Relaxed point defects in Ti4AlC3 (P63/mmc)

Each is one defect in a periodic cell, named by the atoms that it adds and removes. Nearby atoms may have rearranged, and its site needn't be the most stable one. Unless it was free, the lattice is the bulk crystal's, which may come from another functional.

One interstitial Se atom (Al14C42SeTi56), relaxed in r2SCAN with the lattice free:
113
Lattice="7.7118 -2.662 0 1.5359 -8.0046 0 0 0 -23.5564" pbc="T T T"
C 4.635 -8.028 -23.553
C 4.643 -2.69 -23.553
Ti 6.181 -8.917 -22.362
Ti 1.554 -6.254 -22.365
Ti 4.639 -6.253 -22.36
Ti 7.723 -6.248 -22.362
Ti 3.096 -3.582 -22.361
Ti 6.183 -3.577 -22.361
Ti 1.555 -0.913 -22.359
C 7.72 -9.806 -21.014
C 3.094 -7.141 -21.014
C 6.18 -7.138 -21.013
C 1.554 -4.474 -21.013
C 4.639 -4.471 -21.011
C 7.725 -4.467 -21.012
C 3.098 -1.804 -21.011
Ti 4.637 -8.029 -19.957
Ti 7.724 -8.027 -19.959
Ti 3.096 -5.362 -19.959
Ti 6.182 -5.358 -19.958
Ti 1.555 -2.694 -19.958
Ti 4.641 -2.69 -19.958
Ti 0.015 -0.025 -19.958
Al 6.182 -8.916 -17.676
Al 1.554 -6.25 -17.676
Al 4.638 -6.247 -17.676
Al 7.725 -6.249 -17.676
Al 3.099 -3.584 -17.676
Al 6.186 -3.576 -17.676
Al 1.557 -0.912 -17.676
Ti 4.637 -8.029 -15.394
Ti 7.724 -8.027 -15.392
Ti 3.096 -5.362 -15.392
Ti 6.182 -5.358 -15.393
Ti 1.555 -2.694 -15.393
Ti 4.641 -2.69 -15.393
Ti 0.015 -0.025 -15.393
C 7.72 -9.806 -14.337
C 3.094 -7.141 -14.337
C 6.18 -7.138 -14.338
C 1.554 -4.474 -14.338
C 4.639 -4.471 -14.34
C 7.725 -4.467 -14.339
C 3.098 -1.804 -14.34
Ti 6.181 -8.917 -12.99
Ti 1.554 -6.254 -12.987
Ti 4.639 -6.253 -12.991
Ti 7.723 -6.248 -12.99
Ti 3.096 -3.582 -12.99
Ti 6.183 -3.577 -12.99
Ti 1.555 -0.913 -12.993
C 4.635 -8.028 -11.798
C 7.724 -8.028 -11.792
C 3.095 -5.362 -11.793
C 6.182 -5.358 -11.796
C 1.554 -2.696 -11.797
C 4.643 -2.69 -11.798
C 0.016 -0.026 -11.793
Ti 7.727 -9.804 -10.584
Ti 3.1 -7.142 -10.584
Ti 6.185 -7.14 -10.59
Ti 1.546 -4.481 -10.59
Ti 4.638 -4.474 -10.608
Ti 7.724 -4.464 -10.6
Ti 3.093 -1.797 -10.605
C 6.195 -8.92 -9.268
C 7.711 -6.257 -9.257
C 4.638 -6.249 -9.266
C 3.081 -3.584 -9.275
C 1.567 -0.906 -9.262
C 1.557 -6.261 -9.229
C 6.191 -3.562 -9.24
Ti 4.681 -8.036 -8.178
Ti 3.107 -5.343 -8.186
Ti 6.16 -5.347 -8.213
Ti 1.521 -2.698 -8.221
Ti 4.603 -2.704 -8.237
Ti 0.06 -0.042 -8.162
Ti 7.723 -8.035 -8.136
Al 6.395 -9.424 -5.897
Se 8.877 -9.415 -5.897
Al 3.698 -6.85 -5.897
Al 6.338 -6.863 -5.897
Al 7.534 -4.566 -5.897
Al 4.669 -4.308 -5.897
Al 1.787 -4.151 -5.897
Al 2.369 -1.511 -5.897
Ti 7.723 -8.035 -3.659
Ti 4.681 -8.036 -3.617
Ti 3.107 -5.343 -3.609
Ti 6.16 -5.347 -3.582
Ti 1.521 -2.698 -3.574
Ti 4.603 -2.704 -3.558
Ti 0.06 -0.042 -3.633
C 1.557 -6.261 -2.566
C 6.191 -3.562 -2.555
C 6.195 -8.92 -2.527
C 7.711 -6.257 -2.538
C 4.638 -6.249 -2.529
C 3.081 -3.584 -2.52
C 1.567 -0.906 -2.533
Ti 7.727 -9.804 -1.211
Ti 3.1 -7.142 -1.211
Ti 6.185 -7.14 -1.205
Ti 1.546 -4.481 -1.205
Ti 4.638 -4.474 -1.187
Ti 7.724 -4.464 -1.195
Ti 3.093 -1.797 -1.19
C 7.724 -8.028 -0.003
C 3.095 -5.362 -0.002
C 6.182 -5.358 0.001
C 1.554 -2.696 0.002
C 0.016 -0.026 -0.002
